Relaxed surfaces of GeCu7 (P-6m2)

Miller indices refer to the conventional cell with roughly a = 5.1 Å, c = 4.2 Å. A slab's termination, or an adsorbate's site, needn't be the most stable one. Unless it was free, the lattice is the bulk crystal's, which may come from another functional.

A (0001) slab (14 Cu and 2 Ge atoms), relaxed in r2SCAN with the first 8 atoms held:
16
Lattice="5.115 0 0 -2.5575 4.4297 0 0 0 20.42" pbc="T T F"
Cu 1.285 0.742 5.848
Cu 3.83 0.742 5.848
Cu 2.557 2.946 5.848
Cu 0 2.953 5.831
Ge 0 0 7.913
Cu -1.276 2.216 7.913
Cu 1.276 2.216 7.913
Cu 0 4.427 7.913
Cu 1.281 0.74 9.998
Cu 3.834 0.74 9.998
Cu 0 2.953 9.987
Cu 2.557 2.95 9.998
Cu -1.278 2.215 12.051
Cu 1.278 2.215 12.051
Cu 0 4.429 12.051
Ge 0 0 12.192

A (0001) slab with H added as an adsorbate (14 Cu, 2 Ge and 1 H atoms), relaxed in r2SCAN with the first 8 atoms held:
17
Lattice="5.115 0 0 -2.5575 4.4297 0 0 0 20.42" pbc="T T F"
Ge 0 0 5.727
Cu 2.557 0 5.856
Cu -1.278 2.215 5.856
Cu 1.278 2.215 5.856
Cu 1.292 0.746 7.913
Cu 3.823 0.746 7.913
Cu 2.557 2.937 7.913
Cu 0 2.953 7.913
Ge 0 0.022 9.988
Cu -1.274 2.221 9.979
Cu 1.273 2.221 9.979
Cu 2.557 0.008 10.113
Cu 2.557 2.949 12.013
Cu 1.281 0.753 12.146
Cu 3.832 0.753 12.146
Cu -0.001 2.936 12.149
H -0.001 1.456 13.072

A (0001) slab with H added as an adsorbate (14 Cu, 2 Ge and 1 H atoms), relaxed in r2SCAN with the first 8 atoms held:
17
Lattice="5.115 0 0 -2.5575 4.4297 0 0 0 20.42" pbc="T T F"
Ge 0 0 5.727
Cu 2.557 0 5.856
Cu -1.278 2.215 5.856
Cu 1.278 2.215 5.856
Cu 1.292 0.746 7.913
Cu 3.823 0.746 7.913
Cu 2.557 2.937 7.913
Cu 0 2.953 7.913
Cu 1.277 2.216 9.947
Cu -1.282 2.221 10.031
Cu -0.007 4.429 10.031
Ge -2.546 4.423 10.089
Cu 3.839 0.737 12.088
Cu 1.296 0.761 12.132
Cu 0.016 2.944 12.133
Cu 2.546 2.927 12.132
H 1.296 2.205 13.101

A (0001) slab with H added as an adsorbate (14 Cu, 2 Ge and 1 H atoms), relaxed in r2SCAN with the first 8 atoms held:
17
Lattice="5.115 0 0 -2.5575 4.4297 0 0 0 20.42" pbc="T T F"
Ge 0 0 5.727
Cu 2.557 0 5.856
Cu -1.278 2.215 5.856
Cu 1.278 2.215 5.856
Cu 1.292 0.746 7.913
Cu 3.823 0.746 7.913
Cu 2.557 2.937 7.913
Cu 0 2.953 7.913
Ge 0 0 9.92
Cu 2.557 0.005 10.038
Cu 1.283 2.212 10.038
Cu 3.832 2.212 10.038
Cu 1.277 0.737 12.12
Cu 3.838 0.737 12.12
Cu 0 2.953 12.074
Cu 2.557 2.955 12.12
H 0 0 13.048

A (0001) slab with H added as an adsorbate (14 Cu, 2 Ge and 1 H atoms), relaxed in r2SCAN with the first 8 atoms held:
17
Lattice="5.115 0 0 -2.5575 4.4297 0 0 0 20.42" pbc="T T F"
Ge 0 0 5.727
Cu 2.557 0 5.856
Cu -1.278 2.215 5.856
Cu 1.278 2.215 5.856
Cu 1.292 0.746 7.913
Cu 3.823 0.746 7.913
Cu 2.557 2.937 7.913
Cu 0 2.953 7.913
Cu -1.269 2.2 9.985
Cu 1.305 2.199 9.985
Cu 0.017 4.429 9.985
Ge -2.54 4.419 10.262
Cu 0.026 2.938 12.027
Cu 1.336 0.742 12.199
Cu 3.832 0.741 12.197
Cu 2.583 2.901 12.199
H 2.594 1.455 13.176

A (0001) slab with S added as an adsorbate (14 Cu, 2 Ge and 1 S atoms), relaxed in r2SCAN with the first 8 atoms held:
17
Lattice="5.115 0 0 -2.5575 4.4297 0 0 0 20.42" pbc="T T F"
Ge 0 0 5.727
Cu 2.557 0 5.856
Cu -1.278 2.215 5.856
Cu 1.278 2.215 5.856
Cu 1.292 0.746 7.913
Cu 3.823 0.746 7.913
Cu 2.557 2.937 7.913
Cu 0 2.953 7.913
Ge 0 0 9.945
Cu 2.557 0.008 10.055
Cu 1.286 2.211 10.055
Cu 3.829 2.211 10.055
Cu 1.31 0.756 12.144
Cu 3.805 0.756 12.144
Cu 2.557 2.917 12.144
Cu 0 2.953 12.123
S 0 0 13.759

A (0001) slab with S added as an adsorbate (14 Cu, 2 Ge and 1 S atoms), relaxed in r2SCAN with the first 8 atoms held:
17
Lattice="5.115 0 0 -2.5575 4.4297 0 0 0 20.42" pbc="T T F"
Ge 0 0 5.727
Cu 2.557 0 5.856
Cu -1.278 2.215 5.856
Cu 1.278 2.215 5.856
Cu 1.292 0.746 7.913
Cu 3.823 0.746 7.913
Cu 2.557 2.937 7.913
Cu 0 2.953 7.913
Cu 2.538 0.006 10.003
Ge 5.083 0.018 9.986
Cu 3.822 2.229 10.003
Cu 1.265 2.223 10.089
Cu 3.8 0.759 12.046
Cu 1.261 0.799 12.143
Cu 2.496 2.938 12.143
Cu 0.009 2.948 12.159
S -1.317 3.714 13.739

A (0001) slab with S added as an adsorbate (14 Cu, 2 Ge and 1 S atoms), relaxed in r2SCAN with the first 8 atoms held:
17
Lattice="5.115 0 0 -2.5575 4.4297 0 0 0 20.42" pbc="T T F"
Ge 0 0 5.727
Cu 2.557 0 5.856
Cu -1.278 2.215 5.856
Cu 1.278 2.215 5.856
Cu 1.292 0.746 7.913
Cu 3.823 0.746 7.913
Cu 2.557 2.937 7.913
Cu 0 2.953 7.913
Cu -1.275 2.217 9.993
Cu 1.275 2.217 9.993
Cu 0 4.425 9.993
Ge 0 0 10.151
Cu 0 2.953 12.054
Cu 1.254 0.724 12.157
Cu 3.861 0.724 12.157
Cu 2.557 2.982 12.157
S 2.557 1.477 13.769
